Relaxed point defects in Cs2GaAlSe4 (C2)

Each is one defect in a periodic cell, named by the atoms that it adds and removes. Nearby atoms may have rearranged, and its site needn't be the most stable one. Unless it was free, the lattice is the bulk crystal's, which may come from another functional.

Al in place of one Se atom (Al7Cs12Ga6Se23, charge +1), relaxed in r2SCAN:
48
Lattice="0 -12.7401 0 0.9371 -6.3701 -11.2534 11.6828 -6.3701 0.0534" pbc="T T T"
Ga 1.263 -19.13 -11.172
Ga 4.889 -12.678 -11.185
Cs 8.653 -14.597 -11.15
Se 6.636 -18.209 -10.461
Se 3.019 -11.29 -10.511
Se 11.041 -11.543 -10.295
Se 9.275 -20.647 -9.42
Se 5.473 -13.792 -9.108
Se 1.929 -7.571 -9.126
Al 7.214 -19.683 -8.672
Cs 11.354 -17.302 -8.585
Al 3.697 -12.327 -8.507
Cs 7.915 -11.144 -8.516
Cs 3.774 -17.082 -8.287
Al 11.661 -12.733 -8.321
Se 1.934 -13.636 -7.583
Se 9.903 -14.163 -7.51
Al 5.246 -8.47 -7.404
Se 4.25 -10.724 -6.75
Se 7.481 -18.388 -6.721
Se 12.015 -11.324 -6.417
Cs 6.448 -14.784 -5.629
Ga 10.251 -12.752 -5.576
Ga 2.364 -12.353 -5.647
Cs 10.086 -20.86 -5.5
Ga 5.715 -6.846 -5.517
Cs 2.1 -8.018 -5.242
Se 8.339 -11.484 -4.833
Se 0.507 -11.242 -4.683
Se 4.357 -5.055 -4.524
Se 3.254 -13.592 -3.849
Se 10.738 -14.011 -3.565
Se 6.906 -7.655 -3.499
Al 8.879 -12.714 -2.843
Al 1.363 -12.504 -2.797
Cs 1.149 -4.59 -2.816
Cs 5.289 -10.803 -2.701
Al 5.137 -6.309 -2.66
Cs 9.026 -17.361 -2.603
Se 7.149 -14.164 -2.089
Se 3.386 -7.708 -1.774
Se 11.472 -7.693 -1.839
Se 9.345 -11.417 -0.885
Se 1.959 -11.261 -0.851
Se 5.811 -5.025 -0.76
Cs 3.815 -14.673 -0.452
Ga 7.66 -12.949 -0.068
Cs 0.022 -8.14 -0.012

Al in place of one Se atom (Al7Cs12Ga6Se23, charge -1), relaxed in r2SCAN:
48
Lattice="0 -12.7401 0 0.9371 -6.3701 -11.2534 11.6828 -6.3701 0.0534" pbc="T T T"
Cs 8.772 -14.523 -11.145
Se 3.037 -11.4 -10.38
Se 6.92 -17.814 -10.337
Se 10.841 -11.418 -10.333
Se 1.553 -7.801 -9.424
Se 9.301 -20.45 -9.254
Se 5.421 -14.023 -9.283
Cs 3.712 -17.292 -8.554
Al 7.504 -19.112 -8.411
Cs 11.354 -17.282 -8.411
Al 3.618 -12.67 -8.445
Cs 7.577 -11.004 -8.398
Al 11.549 -12.699 -8.302
Se 9.665 -14.065 -7.576
Se 1.815 -14.011 -7.643
Se 5.716 -7.729 -7.57
Se 8.079 -17.821 -6.48
Se 4.206 -11.41 -6.499
Al 0.685 -4.746 -6.387
Cs 2.289 -8.191 -5.677
Cs 6.415 -14.539 -5.649
Ga 2.407 -12.795 -5.647
Ga 10.358 -12.515 -5.613
Ga 6.277 -6.434 -5.606
Cs 10.084 -20.891 -5.485
Se 0.602 -11.433 -4.78
Se 4.468 -5.083 -4.76
Se 8.25 -11.431 -4.69
Se 3.013 -14.041 -3.674
Se 10.752 -14.052 -3.601
Se 6.872 -7.685 -3.621
Cs 8.99 -17.267 -2.765
Al 1.206 -12.703 -2.838
Al 8.961 -12.712 -2.825
Cs 5.104 -10.929 -2.811
Al 5.073 -6.335 -2.812
Cs 1.177 -4.516 -2.645
Se 3.282 -7.682 -1.964
Se 11.063 -7.639 -1.962
Se 7.161 -14.062 -1.93
Se 1.813 -11.43 -0.91
Se 9.549 -11.429 -0.851
Se 5.671 -5.043 -0.885
Cs 3.892 -14.552 -0.008
Cs 11.658 -14.555 0.022
Ga 7.78 -12.798 0.021
Ga 3.881 -6.402 -0.005
Ga 11.671 -6.404 0.044

Al in place of one Se atom (Al7Cs12Ga6Se23, charge -3), loosely relaxed in r2SCAN:
48
Lattice="0 -12.7401 0 0.9371 -6.3701 -11.2534 11.6828 -6.3701 0.0534" pbc="T T T"
Ga 8.796 -19.065 -11.209
Cs 0.943 -14.527 -11.233
Ga 4.814 -12.726 -11.179
Se 7.05 -17.683 -10.413
Se 10.84 -11.396 -10.356
Se 2.97 -11.417 -10.325
Se 9.46 -20.376 -9.351
Se 1.55 -7.684 -9.323
Se 5.403 -14.011 -9.211
Cs 7.72 -10.959 -8.522
Al 3.594 -12.665 -8.375
Al 11.462 -12.691 -8.432
Al 7.327 -19.312 -8.326
Cs 3.829 -17.389 -8.304
Cs 11.221 -17.363 -8.284
Al 5.485 -8.215 -7.692
Se 1.808 -14.064 -7.584
Se 9.676 -14.049 -7.582
Se 8.057 -17.76 -6.507
Se 12.012 -11.387 -6.49
Se 4.202 -11.41 -6.431
Ga 6.135 -6.748 -5.869
Cs 9.805 -20.862 -5.617
Cs 6.301 -14.63 -5.6
Ga 2.424 -12.805 -5.594
Ga 10.239 -12.772 -5.614
Cs 2.467 -8.12 -5.509
Se 8.397 -11.467 -4.765
Se 0.6 -11.414 -4.739
Se 4.508 -4.931 -4.552
Se 3.006 -14.035 -3.576
Se 10.834 -14.045 -3.647
Se 6.917 -7.655 -3.383
Cs 8.859 -17.325 -2.983
Al 1.198 -12.681 -2.816
Al 9.04 -12.686 -2.801
Cs 5.162 -10.837 -2.776
Cs 1.296 -4.515 -2.839
Al 5.138 -6.274 -2.747
Se 7.258 -14.01 -1.959
Se 11.062 -7.651 -1.972
Se 3.289 -7.627 -1.883
Se 1.787 -11.395 -0.883
Se 9.692 -11.378 -0.923
Se 5.68 -5 -0.749
Cs 4.007 -14.429 0.01
Cs 7.84 -8.168 0.034
Ga 11.676 -6.418 0.024

Al in place of one Se atom (Al7Cs12Ga6Se23, charge -2, atomic moments summing to 0.2 μB), relaxed in r2SCAN:
48
Lattice="0 -12.7401 0 0.9371 -6.3701 -11.2534 11.6828 -6.3701 0.0534" pbc="T T T"
Ga 8.784 -19.087 -11.205
Cs 0.936 -14.523 -11.231
Ga 4.817 -12.737 -11.197
Se 7.029 -17.698 -10.4
Se 10.837 -11.399 -10.358
Se 2.984 -11.419 -10.339
Se 9.437 -20.375 -9.312
Se 1.538 -7.669 -9.31
Se 5.411 -14.01 -9.224
Cs 7.657 -10.96 -8.524
Al 7.369 -19.23 -8.369
Al 3.6 -12.669 -8.388
Al 11.444 -12.68 -8.42
Cs 3.812 -17.384 -8.336
Cs 11.256 -17.342 -8.306
Al 5.475 -8.122 -7.683
Se 1.829 -14.076 -7.577
Se 9.659 -14.039 -7.574
Se 8.065 -17.785 -6.485
Se 12.003 -11.379 -6.481
Se 4.18 -11.412 -6.438
Ga 6.145 -6.673 -5.771
Cs 9.945 -20.859 -5.612
Cs 6.304 -14.62 -5.596
Ga 2.416 -12.807 -5.598
Ga 10.226 -12.761 -5.609
Cs 2.406 -8.146 -5.525
Se 8.394 -11.446 -4.751
Se 0.587 -11.444 -4.742
Se 4.506 -4.977 -4.6
Se 3.007 -14.042 -3.6
Se 10.817 -14.039 -3.645
Se 6.938 -7.652 -3.447
Cs 8.889 -17.314 -2.938
Al 1.204 -12.69 -2.805
Al 9.027 -12.684 -2.794
Cs 5.161 -10.853 -2.777
Al 5.139 -6.298 -2.761
Cs 1.282 -4.538 -2.827
Se 7.247 -14.018 -1.946
Se 11.087 -7.665 -1.929
Se 3.308 -7.649 -1.9
Se 1.804 -11.398 -0.878
Se 9.668 -11.389 -0.899
Se 5.69 -5.02 -0.782
Cs 4 -14.482 -0.036
Cs 7.82 -8.171 0.025
Ga 0.009 -0.028 -0.015

One Cs vacancy (Al16Cs31Ga16Se64, charge -1), relaxed in r2SCAN:
127
Lattice="4.8314 -12.7401 -11.2356 4.8314 12.7401 -11.2356 17.9927 0 -5.5467" pbc="T T T"
Al 26.436 -0.038 -25.204
Se 24.629 -1.373 -24.351
Se 19.255 1.31 -23.314
Cs 25.236 4.562 -22.463
Cs 21.314 -1.819 -22.408
Ga 25.227 -0.099 -22.391
Ga 17.442 -0.033 -22.442
Se 19.49 -5.041 -21.606
Se 15.648 1.331 -21.581
Se 23.432 1.281 -21.531
Se 10.25 -1.369 -20.505
Se 18.021 -1.302 -20.473
Se 21.933 5.038 -20.468
Cs 12.202 1.923 -19.839
Al 20.074 -6.314 -19.651
Cs 16.237 -4.537 -19.608
Al 24.018 0 -19.591
Al 16.225 0.055 -19.637
Cs 20.13 1.782 -19.633
Al 20.15 6.391 -19.613
Cs 24.005 8.166 -19.592
Se 18.266 -7.659 -18.816
Se 14.416 -1.27 -18.803
Se 18.362 5.043 -18.762
Se 10.594 5.111 -18.783
Se 22.207 -1.325 -18.744
Se 20.57 -4.953 -17.753
Se 12.944 -5.065 -17.712
Se 9.039 1.245 -17.717
Se 16.841 1.325 -17.701
Se 20.747 7.678 -17.682
Cs 11.157 -1.825 -16.86
Cs 15.04 -8.196 -16.809
Ga 11.148 -6.421 -16.82
Ga 18.87 -6.399 -16.842
Cs 18.897 -1.798 -16.812
Ga 22.819 -0.06 -16.783
Ga 15.017 -0.009 -16.829
Cs 22.811 4.541 -16.79
Cs 15.062 4.569 -16.834
Ga 18.941 6.334 -16.804
Ga 11.165 6.357 -16.814
Cs 18.948 10.932 -16.805
Ga 22.821 12.666 -16.782
Se 9.344 7.704 -15.954
Se 21.021 -11.489 -15.881
Se 9.355 -5.075 -15.933
Se 17.055 -5.058 -15.934
Se 13.223 1.334 -15.944
Se 21.023 1.295 -15.901
Se 17.151 7.704 -15.942
Se 11.768 -7.706 -14.872
Se 19.448 -7.701 -14.899
Se 7.807 -1.368 -14.868
Se 15.617 -1.294 -14.867
Se 11.73 5.072 -14.837
Se 19.521 5.06 -14.837
Se 15.627 11.424 -14.849
Cs 21.672 -4.699 -14.213
Al 13.829 -12.714 -14.009
Cs 9.932 -10.969 -14.015
Cs 17.718 -10.96 -14.009
Al 9.975 -6.358 -13.996
Al 17.683 -6.359 -14.024
Cs 13.843 -4.579 -13.999
Al 13.832 0.059 -14.005
Cs 9.91 1.784 -14.006
Cs 17.751 1.776 -13.999
Al 9.929 6.421 -14.021
Al 17.723 6.417 -13.997
Cs 13.833 8.199 -14.007
Cs 21.62 8.165 -13.994
Cs 5.952 -4.705 -13.804
Se 19.838 -1.372 -13.154
Se 8.124 5.07 -13.186
Se 15.925 5.063 -13.184
Se 12.033 11.422 -13.168
Se 8.203 -7.694 -13.121
Se 15.896 -7.707 -13.14
Se 12.047 -1.294 -13.144
Se 6.63 -11.494 -12.141
Se 10.608 -5.063 -12.081
Se 18.298 -5.068 -12.092
Se 6.623 1.295 -12.115
Se 14.445 1.329 -12.065
Se 10.507 7.702 -12.072
Se 18.304 7.699 -12.064
Cs 12.651 -8.193 -11.197
Ga 8.783 -6.394 -11.177
Ga 16.511 -6.417 -11.197
Cs 8.757 -1.791 -11.194
Cs 16.508 -1.828 -11.159
Ga 20.412 -0.105 -11.178
Ga 12.645 -0.01 -11.183
Cs 12.611 4.565 -11.177
Ga 8.713 6.334 -11.213
Ga 16.485 6.349 -11.208
Cs 8.705 10.927 -11.224
Cs 20.382 4.548 -11.117
Se 14.721 -5.056 -10.301
Se 7.078 -4.947 -10.269
Se 18.608 1.239 -10.304
Se 10.826 1.328 -10.31
Se 6.902 7.674 -10.337
Se 5.436 -1.33 -9.276
Se 9.297 5.043 -9.255
Se 9.388 -7.651 -9.197
Se 13.246 -1.271 -9.21
Se 17.052 5.098 -9.24
Al 7.578 -6.304 -8.369
Cs 11.44 -4.536 -8.396
Al 3.63 -0.003 -8.429
Al 11.436 0.053 -8.378
Cs 7.521 1.777 -8.375
Al 7.506 6.389 -8.404
Cs 15.442 1.913 -8.18
Se 5.718 5.038 -7.552
Se 17.394 -1.367 -7.513
Se 9.641 -1.305 -7.543
Se 4.213 1.278 -6.489
Se 8.168 -5.037 -6.408
Se 12.014 1.327 -6.434
Cs 6.336 -1.818 -5.609
Ga 10.216 -0.034 -5.575
Se 8.408 1.314 -4.703
Se 3.014 -1.38 -3.672
Al 1.212 -0.042 -2.816
